Relaxed point defects in PdSi (Pnma)

Each is one defect in a periodic cell, named by the atoms that it adds and removes. Nearby atoms may have rearranged, and its site needn't be the most stable one. Unless it was free, the lattice is the bulk crystal's, which may come from another functional.

V in place of one Pd atom (Pd31Si32V, net moment 0.7 μB), relaxed in r2SCAN:
64
Lattice="-5.582 6.9017 -6.1317 5.582 6.9017 -6.1317 0 13.8034 -24.5268" pbc="T T T"
Pd 2.765 23.245 -32.555
Pd -2.795 23.275 -32.554
Pd -0.013 23.292 -31.834
Si -1.785 21.568 -31.107
Si 3.843 21.568 -31.087
Pd 0.023 21.568 -29.485
Si -0.998 19.855 -28.022
Si 0.99 18.158 -27.17
Si -4.597 18.119 -27.142
Pd 2.797 19.842 -26.407
Pd -2.832 19.87 -26.404
Pd -0.014 16.454 -25.754
Pd -0.015 19.828 -25.684
Si -1.829 18.104 -24.981
Si 3.754 18.093 -24.962
Si -3.771 16.395 -24.091
Si 1.798 16.377 -24.085
V 0.075 14.666 -23.396
Pd 0.008 18.022 -23.348
Pd -2.784 14.666 -22.656
Pd 2.839 14.666 -22.642
Si -0.952 13.036 -21.89
Si -0.952 16.297 -21.89
Si 4.584 16.379 -21.89
Si 0.908 14.666 -21.099
Si -4.588 14.666 -21
Si 0.985 18.115 -21.01
Pd -2.785 16.392 -20.276
Pd 2.75 16.364 -20.272
Pd -0.02 12.933 -19.536
Pd -0.02 16.399 -19.536
Si -1.795 14.666 -18.833
Si 3.781 14.666 -18.832
Si -3.792 12.928 -17.937
Si 1.801 12.942 -17.935
Pd 0.014 11.189 -17.228
Pd 0.015 14.666 -17.206
Pd -2.77 11.229 -16.491
Pd 2.802 11.225 -16.499
Si -0.981 12.929 -15.777
Si 4.61 12.9 -15.79
Si 0.99 11.174 -14.906
Pd -2.817 12.989 -14.16
Pd 2.787 12.959 -14.158
Pd -0.014 12.878 -13.491
Pd -0.015 9.504 -13.42
Si -1.829 11.228 -12.717
Si 3.754 11.239 -12.698
Si -3.781 9.489 -11.804
Si 1.79 9.502 -11.805
Pd 0.013 7.764 -11.09
Pd 0.008 11.31 -11.084
Pd -2.776 7.764 -10.368
Pd 2.799 7.764 -10.378
Si -0.972 9.531 -9.659
Si 0.96 7.764 -8.768
Si -4.611 7.764 -8.723
Pd -0.013 6.04 -7.307
Si 1.811 6.035 -5.696
Si -3.784 6.053 -5.69
Pd 0.014 4.339 -4.964
Pd -2.77 4.3 -4.227
Pd 2.802 4.304 -4.236
Si -0.981 2.6 -3.514
